Relaxed surfaces of GaSn9 (I-4)

Miller indices refer to the conventional cell with roughly a = 10.2 Å, c = 6.5 Å. A slab's termination, or an adsorbate's site, needn't be the most stable one. Unless it was free, the lattice is the bulk crystal's, which may come from another functional.

A (211) slab (3 Ga and 27 Sn atoms), relaxed in r2SCAN with the first 10 atoms held:
30
Lattice="7.9373 0 0 -3.9354 11.4373 0 0 0 22.8581" pbc="T T F"
Ga 0 0 10.9
Sn 3.984 2.294 10.937
Sn 0 4.539 10.896
Sn 4.02 6.866 10.879
Sn 0 9.175 10.889
Sn 1.275 2.158 11.788
Sn 1.345 6.858 11.835
Sn -2.695 9.263 11.798
Sn 1.49 11.428 11.774
Sn 5.309 4.585 11.98
Sn 6.659 2.203 6.582
Sn 2.681 9.255 6.619
Sn 2.604 4.611 7.824
Ga -1.327 6.87 7.815
Sn -1.455 11.396 7.823
Sn -0.219 4.461 8.033
Sn 3.966 7.087 8.011
Sn 0.155 9.063 8.013
Sn 4.162 2.251 8.059
Sn 7.618 0.013 8.22
Sn 1.172 2.194 14.671
Ga 5.508 4.149 14.684
Sn 1.47 6.931 14.691
Sn -2.777 9.012 14.667
Sn 1.693 11.35 14.652
Sn 2.875 4.453 14.868
Sn -1.341 6.559 14.889
Sn -1.127 11.31 14.908
Sn 6.611 2.19 16.127
Sn 2.68 9.096 16.177

A (100) slab (3 Ga and 27 Sn atoms), relaxed in r2SCAN:
30
Lattice="6.4535 0 0 0 10.2556 0 0 0 28.6995" pbc="T T F"
Sn 1.182 4.044 7.76
Sn 3.846 9.272 7.943
Sn 2.994 6.505 8.035
Sn 1.762 1.16 8.191
Sn 5.14 4.878 9.137
Ga 6.164 9.975 9.25
Sn 3.111 3.025 10.146
Sn 1.624 8.212 10.11
Sn 4.856 0.964 11.211
Sn 0.013 6.115 11.329
Sn 3.171 9.222 12.311
Sn 1.741 4.151 12.412
Sn 6.402 2.122 13.298
Sn 4.739 7.094 13.355
Sn 1.498 0 14.35
Ga 3.274 5.128 14.35
Sn 4.739 3.161 15.345
Sn 6.402 8.134 15.402
Sn 1.741 6.105 16.287
Sn 3.171 1.034 16.388
Sn 0.013 4.14 17.371
Sn 4.856 9.291 17.488
Sn 1.624 2.043 18.589
Sn 3.111 7.231 18.554
Ga 6.164 0.28 19.449
Sn 5.14 5.378 19.563
Sn 1.762 9.095 20.509
Sn 2.994 3.751 20.664
Sn 3.846 0.984 20.757
Sn 1.182 6.211 20.939

A (110) slab (4 Ga and 36 Sn atoms), relaxed in r2SCAN with the first 18 atoms held:
40
Lattice="6.4535 0 0 0 14.5037 0 0 0 28.7837" pbc="T T F"
Sn 1.613 3.626 11.447
Sn 4.84 10.878 11.447
Sn 6.431 5.826 12.192
Sn 3.204 13.078 12.192
Sn 4.933 0.682 13.001
Sn 1.706 7.933 13.001
Sn 3.249 2.882 13.647
Sn 0.022 10.133 13.647
Sn 4.747 5.179 14.392
Sn 1.52 12.431 14.392
Ga 0 0 15.073
Ga 3.227 7.252 15.073
Sn 1.52 2.072 15.755
Sn 4.747 9.324 15.755
Sn 0.022 4.37 16.499
Sn 3.249 11.622 16.499
Sn 1.706 6.57 17.146
Sn 4.933 13.822 17.146
Sn 0.967 4.466 7.06
Ga 0.271 6.815 8.227
Sn 5.287 2.538 8.287
Ga 4.457 14.43 8.573
Sn 0.907 9.382 8.721
Sn 3.071 4.284 9.095
Sn 6.247 12.123 9.188
Sn 1.972 13.938 9.799
Sn 4.689 6.55 9.976
Sn 3.027 8.809 10.623
Sn 0.017 1.396 10.688
Sn 3.242 1.5 17.974
Sn 6.287 8.546 18.065
Sn 1.386 10.893 18.629
Sn 5.164 3.489 18.835
Sn 3.139 5.455 19.439
Sn 6.279 13.134 19.548
Sn 1.351 3.003 20.125
Sn 2.146 0.207 20.378
Sn 4.727 7.855 20.441
Sn 3.605 10.518 20.357
Sn 4.288 12.969 21.692

A (231) slab (4 Ga and 36 Sn atoms), relaxed in r2SCAN with the first 15 atoms held:
40
Lattice="7.9373 0 0 -1.3784 16.4278 0 0 0 24.7568" pbc="T T F"
Sn 2.512 0.791 10.444
Ga 0 0 10.815
Sn 1.383 5.208 11.067
Sn 6.626 4.344 11.363
Sn -0.033 9.537 11.465
Sn 5.229 8.669 11.868
Sn 6.564 14.018 11.939
Sn 3.935 13.012 12.346
Sn 6.662 1.701 12.411
Sn 3.954 0.983 12.887
Sn 5.135 6.082 13.047
Ga 2.624 5.291 13.417
Sn 4.006 10.498 13.67
Sn 1.312 9.635 13.965
Sn 2.59 14.827 14.068
Sn 6.505 12.669 7.61
Sn 5.646 15.554 8.299
Sn 7.631 1.97 8.488
Sn 5.388 3.915 8.671
Ga 4.511 11.231 8.705
Sn 6.325 6.671 8.778
Sn 2.423 3.319 9.122
Sn 4.092 8.586 9.188
Sn 2.987 15.41 9.268
Sn 1.217 7.678 9.684
Sn 2.548 12.67 9.851
Sn -0.231 12.09 10.174
Sn -0.104 13.874 14.486
Sn 2.818 2.902 14.657
Sn 0.071 2.033 14.945
Sn 1.482 7.043 15.073
Sn 6.481 6.447 15.622
Sn 6.102 15.778 15.675
Sn 0.131 11.422 15.935
Sn 5.991 3.637 16.175
Sn 4.213 8.312 16.193
Ga 5.247 10.852 16.278
Sn 3.042 12.549 16.41
Sn 3.505 15.492 16.791
Sn 3.899 1.993 17.236

A (321) slab (4 Ga and 36 Sn atoms), relaxed in r2SCAN with the first 14 atoms held:
40
Lattice="7.9373 0 0 1.3784 16.4278 0 0 0 24.5605" pbc="T T F"
Sn 5.243 9.225 10.607
Sn 7.937 4.419 10.804
Sn 1.345 6.891 11.191
Sn 3.984 2.242 11.355
Ga 0 0 11.841
Sn 5.309 4.71 11.849
Sn 1.275 2.303 12.215
Sn 5.314 14.223 12.346
Sn 5.426 0.19 12.694
Sn 1.396 11.972 12.861
Sn 2.619 14.515 13.21
Sn 5.314 9.71 13.407
Sn 6.659 12.182 13.793
Sn 1.36 7.533 13.958
Sn 3.197 4.884 7.72
Sn 5.866 6.679 7.685
Sn 4.11 15.914 7.653
Sn 8.056 4.612 7.92
Sn 6.775 2.09 8.399
Sn 3.897 2.115 8.516
Sn 7.974 13.72 9.248
Sn 1.639 16.117 9.182
Sn 7.826 8.721 9.438
Sn 5.132 13.853 9.477
Ga 3.949 11.432 9.732
Sn 1.294 11.272 10.004
Sn 4.031 6.601 10.169
Sn 6.523 7.365 14.396
Sn 2.665 10.019 14.537
Ga 5.282 5.079 14.561
Sn 2.687 5.204 14.84
Sn 1.474 2.679 15.088
Sn 6.629 2.974 15.339
Sn 5.149 0.587 15.541
Sn 3.059 14.84 16.045
Sn 8.159 14.811 16.31
Ga 1.886 11.6 16.641
Sn 7.016 12.242 16.676
Sn 2.705 0.933 17.046
Sn 4.073 12.756 17.821

A (301) slab (8 Ga and 72 Sn atoms), relaxed in r2SCAN with the first 28 atoms held:
80
Lattice="12.0954 0 0 3.3996 18.5768 0 0 0 26.3636" pbc="T T F"
Sn 5.288 9.223 11.328
Sn 13.036 18.512 11.328
Sn 4.328 6.551 11.51
Sn 12.075 15.84 11.51
Sn 9.373 7.899 11.899
Sn 5.025 17.187 11.899
Sn 8.62 5.172 12.169
Sn 4.273 14.46 12.169
Sn 1.7 6.457 12.584
Sn 9.447 15.746 12.584
Sn 0.837 3.755 12.728
Sn 8.584 13.043 12.728
Sn 5.973 4.946 13.182
Sn 13.721 14.235 13.182
Ga 5.165 2.418 13.339
Ga 12.912 11.706 13.339
Sn 9.457 1.064 13.93
Sn 10.356 3.762 13.928
Sn 5.109 10.352 13.93
Sn 6.008 13.05 13.928
Sn 2.706 2.352 14.348
Sn 10.453 11.641 14.348
Sn 9.493 8.969 14.531
Sn 5.145 18.257 14.531
Sn 6.79 1.028 14.92
Sn 2.442 10.317 14.92
Sn 1.69 7.589 15.189
Sn 9.438 16.878 15.189
Sn 7.262 8.45 7.573
Sn 4.574 18.034 7.636
Sn 7.392 16.772 8.012
Sn 11.957 6.989 8.051
Sn 4.409 8.779 8.117
Ga 2.515 6.831 8.317
Sn 14.896 15.884 8.356
Ga 10.075 17.435 8.448
Sn 6.737 5.828 8.496
Sn 3.419 2.147 8.659
Sn 11.985 15.335 8.66
Sn 7.116 14.127 9.018
Sn 11.39 4.379 9.083
Sn 4.131 4.888 9.112
Sn 8.602 3.903 9.507
Sn 11.32 12.669 9.548
Sn 4.334 13.662 9.452
Sn 7.607 1.157 9.745
Sn 3.499 10.925 9.67
Sn 8.592 11.893 10.078
Sn 0.959 2.334 10.185
Ga 7.73 9.205 10.187
Ga 3.37 18.381 10.189
Sn 12.05 7.932 10.803
Sn 12.997 10.704 10.845
Sn 5.024 1.365 10.92
Sn 7.678 17.148 10.909
Sn 6.915 8.95 15.589
Sn 6.056 6.231 15.718
Sn 14.612 18.139 15.673
Sn 13.499 15.435 15.791
Sn 6.769 16.398 16.124
Sn 11.125 7.553 16.346
Ga 10.379 4.964 16.379
Ga 5.805 13.916 16.45
Sn 2.643 4 16.947
Sn 7.853 4.369 16.881
Sn 10.309 12.915 16.919
Sn 3.217 13.497 16.93
Sn 3.61 6.709 17.085
Sn 12.063 3.146 17.328
Sn 11.053 15.71 17.332
Sn 7.585 12.199 17.416
Sn 4.437 1.986 17.628
Sn 5.83 18.495 17.727
Sn 7.279 1.691 17.759
Sn 2.521 10.845 17.77
Sn 11.694 10.669 18.047
Sn 11.726 0.523 18.395
Sn 7.159 9.573 18.378
Sn 10.031 8.524 18.96
Sn 4.255 8.818 19.174

A (112) slab (4 Ga and 36 Sn atoms), relaxed in r2SCAN with the first 14 atoms held:
40
Lattice="7.9373 0 0 0 14.5037 0 0 0 26.1114" pbc="T T F"
Sn 3.823 7.933 11.378
Sn 0 11.622 11.365
Sn 5.28 3.626 11.924
Ga 1.312 7.252 11.924
Sn 2.605 2.882 12.524
Sn 6.662 13.822 12.641
Sn 0.071 9.324 13.036
Sn 3.954 13.078 13.075
Sn 1.316 5.179 13.59
Sn 5.314 8.678 13.68
Sn 2.512 0.682 14.326
Sn 6.625 4.37 14.313
Ga 0 0 14.872
Sn 3.969 10.878 14.872
Sn 3.831 5.865 7.417
Sn 7.773 9.047 7.888
Sn 2.621 8.475 8.079
Sn 5.713 0.002 8.152
Sn 1.623 4.762 8.852
Sn 6.494 11.545 8.891
Ga 3.306 0.215 9.353
Sn 7.739 6.787 9.694
Sn 4.083 10.269 9.722
Sn 1.455 2.114 10.015
Sn 5.077 5.787 10.064
Sn 6.606 1.354 10.605
Sn 2.578 12.489 10.654
Sn 5.178 6.508 15.544
Sn 1.291 10.047 15.503
Sn 6.932 2.148 16.029
Sn 2.412 5.936 16.16
Sn 7.516 12.193 16.319
Sn 4.199 1.584 16.518
Ga 7.195 7.46 16.977
Sn 2.205 3.361 17.43
Sn 5.146 11.08 17.533
Sn 3.705 13.529 17.538
Sn 1.611 8.248 17.798
Sn 0.91 14.004 17.982
Sn 7.93 2.207 18.782

A (501) slab (6 Ga and 54 Sn atoms), relaxed in r2SCAN with the first 24 atoms held:
60
Lattice="10.2556 0 0 5.1278 16.9292 0 0 0 26.0111" pbc="T T F"
Sn 9.272 13.368 11.05
Sn 10.256 3.091 11.12
Sn 3.18 6.375 11.132
Sn 12.203 16.558 11.052
Sn 6.111 9.92 11.247
Sn 2.082 1.22 11.606
Ga 5.128 4.628 11.609
Sn 8.174 7.994 11.599
Sn 11.285 11.431 11.586
Sn 14.354 14.798 11.645
Sn 4.144 2.59 13.004
Sn 7.075 5.779 13.007
Sn 10.256 9.241 13.075
Sn 13.436 12.526 13.087
Sn 6.111 16.07 13.202
Sn 6.157 0.652 13.541
Sn 9.226 4.019 13.6
Sn 12.338 7.37 13.56
Ga 5.128 10.779 13.564
Sn 8.174 14.144 13.553
Sn 8.308 1.747 15.042
Sn 4.144 8.74 14.959
Sn 7.075 11.93 14.962
Sn 10.256 15.392 15.03
Sn 8.638 0.537 7.048
Sn 7.846 10.65 7.009
Sn 13.39 12.739 7.33
Sn 3.376 3.19 7.684
Sn 12.126 15.23 7.976
Sn 6.135 8.597 8.143
Ga 9.89 9.436 8.263
Sn 5.775 16.32 8.318
Sn 7.212 5.969 8.525
Sn 3.154 0.57 9.039
Sn 12.156 10.711 8.981
Sn 5.854 3.592 9.248
Sn 9.745 6.926 9.197
Sn 5.128 13.695 9.174
Sn 11.726 4.862 9.463
Sn 8.15 1.833 9.601
Sn 7.304 11.893 9.579
Ga 10.049 15.523 9.627
Sn 3.852 8.778 9.761
Sn 11.169 5.332 15.115
Sn 2.989 3.398 15.493
Sn 6.034 6.647 15.531
Sn 9.301 10.153 15.605
Sn 12.184 13.289 15.578
Ga 15.283 16.821 15.563
Sn 2.211 0.837 16.439
Sn 4.415 14.399 16.424
Sn 8.494 7.614 16.615
Sn 6.015 2.194 16.876
Sn 12.714 8.951 17.21
Sn 4.752 4.785 17.309
Sn 6.806 13.353 17.443
Ga 10.744 6.546 17.463
Sn 11.128 11.345 17.502
Sn 9.656 16.638 17.615
Sn 2.761 6.588 18.857

A (310) slab (8 Ga and 72 Sn atoms), relaxed in r2SCAN:
80
Lattice="6.4535 0 0 0 32.4312 0 0 0 27.2525" pbc="T T F"
Sn 3.953 28.651 7.324
Sn 0.754 9.941 7.547
Sn 4.711 23.39 7.658
Sn 2.049 2.102 7.903
Sn 4.89 18.414 7.853
Sn 3.501 25.987 8.176
Sn 1.388 7.266 8.332
Sn 0.583 4.53 8.555
Sn 3.555 20.898 8.562
Sn 1.702 29.93 8.904
Ga 0.649 0.023 9.067
Ga 3.417 16.462 9.061
Sn 3.041 11.173 9.197
Sn 4.125 13.852 9.323
Sn 6.018 27.967 9.429
Sn 5.33 9.457 9.841
Sn 6.239 23.415 10.076
Sn 1.351 25.797 10.067
Sn 3.575 7.208 10.157
Sn 4.955 4.754 10.448
Sn 6.174 18.761 10.449
Sn 1.378 21.082 10.374
Sn 3.267 2.446 10.529
Sn 5.006 0.157 10.807
Sn 1.414 16.448 10.811
Sn 6.305 14.069 11.202
Sn 3.139 30.445 11.329
Sn 1.677 11.894 11.658
Sn 4.659 28.116 11.899
Ga 0.148 9.739 12.154
Ga 3.009 26.046 12.174
Sn 4.497 23.824 12.332
Sn 1.772 7.627 12.362
Sn 0.283 5.193 12.64
Sn 3.039 21.391 12.671
Sn 4.739 19.115 12.894
Sn 1.842 2.834 12.979
Sn 3.08 16.808 13.119
Sn 6.429 0.679 13.231
Sn 4.811 14.573 13.58
Sn 1.584 30.831 13.672
Sn 3.202 12.293 14.021
Sn 6.307 28.596 14.133
Sn 5.068 10.138 14.273
Sn 1.513 26.289 14.359
Sn 3.51 7.779 14.613
Sn 6.266 24.013 14.582
Sn 4.999 5.346 14.891
Sn 1.27 21.58 14.921
Ga 3.375 3.233 15.098
Ga 6.236 19.357 15.079
Sn 1.432 17.287 15.353
Sn 4.903 1.078 15.594
Sn 6.366 14.959 15.924
Sn 3.078 31.335 16.051
Sn 1.78 12.816 16.446
Sn 4.641 28.956 16.442
Sn 0.04 10.526 16.723
Sn 1.728 8.218 16.804
Sn 2.947 26.642 16.803
Sn 4.604 24.322 16.878
Sn 0.348 5.764 17.096
Sn 4.578 19.607 17.185
Sn 3.012 21.988 17.176
Sn 2.103 3.515 17.411
Sn 2.791 17.437 17.824
Sn 0.898 31.551 17.929
Sn 6.268 1.799 18.055
Ga 3.876 12.949 18.186
Ga 0.19 28.942 18.191
Sn 4.928 15.474 18.349
Sn 3.81 8.443 18.697
Sn 0.328 24.505 18.69
Sn 4.615 5.707 18.921
Sn 0.274 19.416 19.077
Sn 5.275 10.871 19.35
Sn 1.663 26.99 19.399
Sn 1.484 22.013 19.595
Sn 3.981 3.032 19.705
Sn 0.727 16.752 19.929

A (001) slab (4 Ga and 36 Sn atoms), relaxed in r2SCAN with the first 20 atoms held:
40
Lattice="10.2556 0 0 0 10.2556 0 0 0 25.6892" pbc="T T F"
Sn 3.046 1.029 10.412
Sn 9.226 3.046 10.367
Ga 5.128 5.128 10.389
Sn 1.029 7.21 10.367
Sn 7.21 9.226 10.412
Sn 4.144 3.18 11.91
Sn 6.111 7.075 11.91
Sn 0 5.128 12.003
Sn 8.308 0.984 12.096
Sn 1.947 9.272 12.096
Ga 0 0 13.616
Sn 6.157 2.082 13.594
Sn 2.082 4.099 13.638
Sn 8.174 6.157 13.638
Sn 4.099 8.174 13.594
Sn 0.984 1.947 15.136
Sn 9.272 8.308 15.136
Sn 5.128 0 15.229
Sn 7.075 4.144 15.322
Sn 3.18 6.111 15.322
Sn 2.685 3.849 6.732
Sn 7.57 6.407 6.732
Sn 5.233 2.688 7.734
Sn 5.022 7.568 7.734
Ga 0 0 8.138
Sn 5.128 0 8.73
Sn 1.173 2.29 8.664
Sn 9.083 7.966 8.664
Sn 7.212 4.389 8.816
Sn 3.044 5.867 8.816
Sn 9.325 3.273 16.822
Sn 0.93 6.982 16.822
Sn 3.167 1.252 16.905
Sn 7.088 9.003 16.905
Ga 5.128 5.128 16.997
Sn 8.982 0.634 17.806
Sn 1.273 9.622 17.806
Sn 3.024 3.892 18.054
Sn 7.231 6.364 18.054
Sn 0 5.128 18.838

A (132) slab (5 Ga and 45 Sn atoms), relaxed in r2SCAN with the first 10 atoms held:
50
Lattice="7.9373 0 0 -2.6902 18.6927 0 0 0 23.673" pbc="T T F"
Sn 5.35 4.646 11.715
Sn 2.657 0.954 11.841
Sn 2.642 3.794 11.847
Sn 0 11.23 11.805
Ga 2.624 14.973 11.841
Sn 5.135 15.847 11.835
Sn 5.229 18.69 11.845
Sn 5.314 7.485 11.866
Sn 2.628 12.314 11.856
Sn 0.071 8.393 11.958
Sn 2.926 0.665 6.815
Sn 4.94 7.678 6.796
Sn 2.836 11.914 6.778
Sn 5.516 15.653 6.81
Sn -0.481 8.722 7.741
Sn 3.01 14.604 7.744
Sn 2.908 3.345 7.819
Ga 0.459 11.206 7.779
Sn -2.277 18.337 7.78
Sn 5.165 5.029 7.896
Sn 3.954 0.014 9.471
Sn 6.614 1.032 9.53
Sn 1.333 7.496 9.541
Sn 4.051 8.439 9.485
Sn 3.852 11.331 9.454
Sn -1.351 12.18 9.474
Sn -1.394 15.058 9.465
Ga 6.651 3.669 9.571
Sn 1.154 4.664 9.571
Sn 1.347 15.846 9.666
Sn 1.324 15.915 13.992
Sn 6.609 3.745 14.127
Sn 1.275 4.835 14.127
Ga 1.452 7.465 14.098
Sn -1.423 12.188 14.124
Sn -1.382 15.022 14.146
Sn 6.622 0.89 14.23
Sn 3.973 8.313 14.234
Sn 3.804 11.222 14.233
Sn 3.893 0.068 14.281
Sn -0.284 8.424 15.817
Ga 0.558 0.141 15.991
Sn 2.858 3.437 15.959
Sn 5.049 5.178 15.993
Sn 0.438 11.132 15.96
Sn 2.793 14.591 16.013
Sn 5.011 16.283 16.159
Sn 5.057 7.892 16.933
Sn 2.96 0.763 16.985
Sn 3.003 11.905 16.998
